Relaxed structures: NaLaTi2O6

One point defect at a time was put into NaLaTi2O6: Ti vacancy (site 2 of 2); Ti-on-La antisite. The perfect cell has 40 atoms. Its lattice was held, and the atoms relaxed.

NaLaTi2O6 (R3), relaxed in r2SCAN (our DFT code):
{"group": "R3", "cell": {"a": 5.469, "c": 13.386}, "sites": [["La", "3a", 0, 0, 0.4938], ["Na", "3a", 0, 0, 0.9966], ["O", "9b", 0.1119, 0.778, 0.8183], ["O", "9b", 0.1138, 0.3343, 0.3183], ["Ti", "3a", 0, 0, 0.2439], ["Ti", "3a", 0, 0, 0.7425]]}

NaLaTi2O6 (R3), relaxed in r2SCAN-L (VASP):
{"group": "R3", "cell": {"a": 5.475, "c": 13.374}, "sites": [["La", "3a", 0, 0, 0.4938], ["Na", "3a", 0, 0, 0.9989], ["O", "9b", 0.1105, 0.7759, 0.818], ["O", "9b", 0.1113, 0.3347, 0.3182], ["Ti", "3a", 0, 0, 0.2434], ["Ti", "3a", 0, 0, 0.7421]]}

A neutral Ti vacancy (site 2 of 2) in NaLaTi2O6 (R3), 40-atom cell, spin-polarized, relaxed in r2SCAN (our DFT code):
{"group": "R3", "cell": {"a": 10.939, "c": 13.386}, "sites": [["La", "3a", 0, 0, 0.5138], ["La", "9b", 0.0228, 0.5109, 0.4881], ["Na", "3a", 0, 0, 0.008], ["Na", "9b", 0.0128, 0.5063, 0.9891], ["O", "9b", 0.0049, 0.7834, 0.9844], ["O", "9b", 0.0086, 0.2278, 0.4836], ["O", "9b", 0.047, 0.1674, 0.1506], ["O", "9b", 0.0488, 0.8742, 0.6543], ["O", "9b", 0.059, 0.3891, 0.6497], ["O", "9b", 0.0604, 0.6748, 0.1527], ["O", "9b", 0.1676, 0.0807, 0.8244], ["O", "9b", 0.169, 0.1078, 0.317], ["Ti", "3a", 0, 0, 0.245], ["Ti", "9b", 0.0036, 0.4984, 0.7407], ["Ti", "9b", 0.0085, 0.5078, 0.2448]]}

A neutral Ti vacancy (site 2 of 2) in NaLaTi2O6 (R3), 40-atom cell, spin-polarized, relaxed in PBEsol (our DFT code):
{"group": "R3", "cell": {"a": 10.899, "c": 13.319}, "sites": [["La", "3a", 0, 0, 0.5066], ["La", "9b", 0.029, 0.5159, 0.4846], ["Na", "3a", 0, 0, 0], ["Na", "9b", 0.0007, 0.5003, 0.9893], ["O", "9b", 0.0054, 0.2756, 0.9792], ["O", "9b", 0.0083, 0.2274, 0.4813], ["O", "9b", 0.0405, 0.166, 0.1512], ["O", "9b", 0.0648, 0.6786, 0.1614], ["O", "9b", 0.0664, 0.8943, 0.6536], ["O", "9b", 0.1072, 0.6692, 0.6602], ["O", "9b", 0.1662, 0.1112, 0.3209], ["O", "9b", 0.174, 0.0809, 0.8222], ["Ti", "3a", 0, 0, 0.2445], ["Ti", "9b", 0.0019, 0.501, 0.2397], ["Ti", "9b", 0.0049, 0.5002, 0.7409]]}

A neutral Ti-on-La antisite in NaLaTi2O6 (R3), 40-atom cell, spin-polarized, relaxed in r2SCAN (our DFT code):
{"group": "R3", "cell": {"a": 10.939, "c": 13.386}, "sites": [["La", "9b", 0.1681, 0.8242, 0.8225], ["Na", "3a", 0, 0, 0.9981], ["Na", "9b", 0.0068, 0.5061, 0.9963], ["O", "9b", 0.0104, 0.7232, 0.4764], ["O", "9b", 0.0421, 0.8834, 0.6499], ["O", "9b", 0.0481, 0.3765, 0.6555], ["O", "9b", 0.0652, 0.1749, 0.1472], ["O", "9b", 0.1087, 0.6709, 0.648], ["O", "9b", 0.1551, 0.4803, 0.1576], ["O", "9b", 0.17, 0.0464, 0.82], ["O", "9b", 0.1726, 0.1116, 0.3062], ["Ti", "3a", 0, 0, 0.2436], ["Ti", "3a", 0, 0, 0.5536], ["Ti", "3a", 0, 0, 0.748], ["Ti", "9b", 0.1664, 0.3351, 0.5764], ["Ti", "9b", 0.1748, 0.8223, 0.0785]]}

A neutral Ti-on-La antisite in NaLaTi2O6 (R3), 40-atom cell, spin-polarized, relaxed in PBEsol (our DFT code) (doubtful):
{"group": "R3", "cell": {"a": 10.899, "c": 13.319}, "sites": [["La", "9b", 0.1674, 0.825, 0.8206], ["Na", "3a", 0, 0, 0.9934], ["Na", "9b", 0.0061, 0.5072, 0.9926], ["O", "9b", 0.0088, 0.7224, 0.48], ["O", "9b", 0.0429, 0.8867, 0.6542], ["O", "9b", 0.0465, 0.3743, 0.658], ["O", "9b", 0.0633, 0.1747, 0.1468], ["O", "9b", 0.104, 0.6688, 0.6513], ["O", "9b", 0.1693, 0.4956, 0.1584], ["O", "9b", 0.1703, 0.0476, 0.8252], ["O", "9b", 0.1734, 0.1114, 0.3047], ["Ti", "3a", 0, 0, 0.2397], ["Ti", "3a", 0, 0, 0.544], ["Ti", "3a", 0, 0, 0.7517], ["Ti", "9b", 0.0053, 0.5035, 0.2423], ["Ti", "9b", 0.1698, 0.8228, 0.072]]}
